Relaxed surfaces of YHoLi2Te4 (P2/m)

Miller indices refer to the conventional cell with roughly a = 14.3 Å, b = 4.3 Å, c = 7.4 Å, beta = 100.4°. A slab's termination, or an adsorbate's site, needn't be the most stable one. Unless it was free, the lattice is the bulk crystal's, which may come from another functional.

A (31-1) slab (8 Ho, 16 Li, 32 Te and 8 Y atoms), relaxed in r2SCAN+rVV10 with the first 32 atoms held:
64
Lattice="8.5938 0 0 -0.1811 17.1981 0 0 0 24.8076" pbc="T T F"
Li 8.364 13.018 10.725
Ho 4.157 4.298 10.81
Te 2.022 6.432 10.847
Y 0 0 10.876
Li 4.297 0 10.876
Te 2.125 2.127 10.892
Te 6.421 2.176 10.856
Te 6.363 6.417 10.888
Li -0.091 8.599 10.876
Y 4.206 8.599 10.876
Te 2.05 10.781 10.864
Te 6.39 10.766 10.906
Ho 4.255 12.9 10.942
Te 1.991 15.022 10.896
Te 6.288 15.071 10.86
Li 0.048 4.18 11.027
Li 6.186 15.172 13.781
Te 4.29 0.027 13.916
Li 2.119 2.154 13.931
Y 6.416 2.154 13.931
Te 4.243 4.33 13.912
Te 8.541 4.281 13.947
Ho 1.979 6.452 13.865
Te 4.185 8.571 13.944
Te 8.438 8.586 13.902
Y 2.028 10.753 13.931
Li 6.325 10.753 13.931
Te -0.128 12.935 13.919
Te 4.212 12.92 13.961
Ho 2.077 15.054 13.998
Te 8.407 17.176 13.951
Li 6.464 6.334 14.082
Te 8.468 4.241 7.495
Te 8.454 12.965 7.608
Te 4.121 17.193 7.55
Te -0.05 8.636 7.733
Te 0.005 -0.001 7.827
Te 4.264 4.287 7.79
Te 4.301 8.617 7.763
Ho 6.396 2.136 7.894
Li 1.82 6.38 7.936
Y 6.477 6.455 7.946
Te 4.157 12.856 7.858
Y 2.046 15.045 7.917
Ho 6.462 10.753 7.977
Li 1.872 10.911 7.986
Li 6.232 15.063 8.033
Li 2.155 2.023 8.06
Li 4.261 0.131 16.748
Li 0.003 4.289 16.774
Li 4.363 8.441 16.822
Ho 8.366 8.599 16.83
Ho 0.019 0.018 16.913
Y 4.189 4.307 16.891
Te 2.077 6.496 16.95
Y 8.351 12.897 16.862
Li 4.415 12.972 16.872
Te 6.41 2.155 16.981
Te 1.934 10.735 17.044
Te 1.971 15.065 17.018
Te 6.285 10.716 17.075
Te 6.374 6.387 17.2
Te 2.113 2.159 17.257
Te 6.36 15.111 17.313

A (001) slab (8 Ho, 16 Li, 32 Te and 8 Y atoms), relaxed in r2SCAN+rVV10:
64
Lattice="8.653 0 0 0 14.2935 0 0 0 29.9442" pbc="T T F"
Li 2.151 1.397 8.098
Li 0.012 8.203 8.297
Te 4.373 2.713 8.543
Te 2.155 9.908 8.535
Te 6.496 9.878 8.528
Te 8.621 2.771 8.566
Li 2.209 4.157 9.541
Li 6.454 4.19 9.528
Ho 4.349 11.571 9.713
Ho 8.63 11.592 9.756
Te 2.171 13.683 10.189
Te 6.481 13.663 10.246
Te 4.328 6.452 10.446
Te 8.652 6.463 10.407
Y 4.339 1.437 11.143
Y 8.639 1.434 11.14
Y 2.193 8.386 11.29
Y 6.461 8.382 11.298
Te 2.16 3.295 12.319
Te 6.493 3.31 12.303
Te 0.004 10.366 12.347
Te 4.322 10.397 12.327
Li 6.504 12.717 13.178
Ho 0.008 5.251 13.32
Ho 4.319 5.266 13.299
Li 2.15 12.682 13.284
Te 0.007 0.085 13.963
Te 4.32 0.076 13.963
Te 2.156 7.217 14.118
Te 6.498 7.213 14.118
Li 2.165 2.025 14.976
Li 6.492 2.016 14.968
Li 0 9.162 14.973
Li 4.327 9.173 14.972
Te 2.171 11.121 15.826
Te 6.482 11.118 15.826
Te 4.334 3.956 15.981
Te 8.646 3.965 15.981
Ho 4.334 13.083 16.624
Ho 8.646 13.069 16.645
Li 6.476 5.652 16.661
Li 2.177 5.618 16.766
Te 2.167 0.731 17.641
Te 6.487 0.746 17.625
Te 8.649 7.937 17.617
Te 4.331 7.968 17.597
Y 2.134 9.953 18.646
Y 6.519 9.949 18.654
Y 0.013 2.604 18.801
Y 4.313 2.607 18.804
Te 0.002 11.883 19.498
Te 4.325 11.872 19.537
Te 2.154 4.671 19.698
Te 6.497 4.652 19.755
Ho 4.304 6.742 20.188
Ho 0.023 6.763 20.231
Li 2.128 14.144 20.416
Li 6.536 14.177 20.403
Te 0.046 1.328 21.401
Te 4.294 1.271 21.378
Te 6.481 8.426 21.409
Te 2.169 8.457 21.416
Li 4.339 10.131 21.647
Li 6.478 2.644 21.846

A (101) slab (4 Ho, 8 Li, 16 Te and 4 Y atoms), relaxed in r2SCAN+rVV10 with the first 16 atoms held:
32
Lattice="4.3265 0 0 0 17.2611 0 0 0 24.5105" pbc="T T F"
Te 2.163 2.124 10.744
Y 0 4.31 10.726
Te 2.163 6.495 10.708
Li 0 12.94 10.726
Te 2.163 15.056 10.673
Ho 0 17.162 10.659
Ho 0 8.718 10.794
Te 2.163 10.824 10.78
Te 0 0.009 13.717
Li 2.163 2.362 13.731
Te 0 4.329 13.733
Li 2.163 6.464 13.75
Y 2.163 15.095 13.75
Te 0 8.6 13.766
Li 2.163 10.567 13.768
Te 0 12.92 13.783
Te 0 12.96 7.616
Li 2.163 15.334 7.72
Te 0 17.259 7.746
Li 2.163 2.148 7.804
Te 0 4.268 7.79
Li 2.163 6.016 7.807
Te 0 8.701 7.773
Y 2.163 10.905 7.793
Li 0 0.355 16.481
Ho 0 4.235 16.566
Y 0 8.59 16.621
Ho 0 12.943 16.654
Te 2.163 14.98 16.94
Te 2.163 2.251 17.032
Te 2.163 6.468 17.168
Te 2.163 10.74 17.17

A (10-1) slab (4 Ho, 8 Li, 16 Te and 4 Y atoms), relaxed in r2SCAN+rVV10 with the first 16 atoms held:
32
Lattice="4.3265 0 0 0 14.8638 0 0 0 30.9892" pbc="T T F"
Ho 0 7.528 12.834
Y 2.163 3.811 12.949
Li 2.163 11.243 12.949
Ho 0 0.094 13.064
Te 0 5.102 14.699
Te 2.163 8.75 14.692
Te 0 12.471 14.696
Te 2.163 1.33 14.769
Li 2.163 13.613 16.297
Li 0 2.604 16.46
Y 0 10.036 16.46
Li 2.163 6.459 16.622
Te 0 0.105 18.22
Te 2.163 3.878 18.15
Te 0 7.601 18.223
Te 2.163 11.321 18.227
Te 2.163 11.47 7.716
Y 0 12.366 9.489
Li 2.163 9.503 9.632
Li 0 4.93 10.135
Te 2.163 6.359 11.028
Te 0 2.541 11.208
Te 2.163 13.84 11.197
Te 0 10.013 11.28
Ho 0 5.03 19.659
Y 2.163 1.367 20.09
Li 2.163 9.181 20.052
Ho 0 12.528 20.176
Te 0 2.946 21.668
Te 0 9.955 21.718
Te 2.163 13.785 21.848
Li 2.163 11.158 22.732
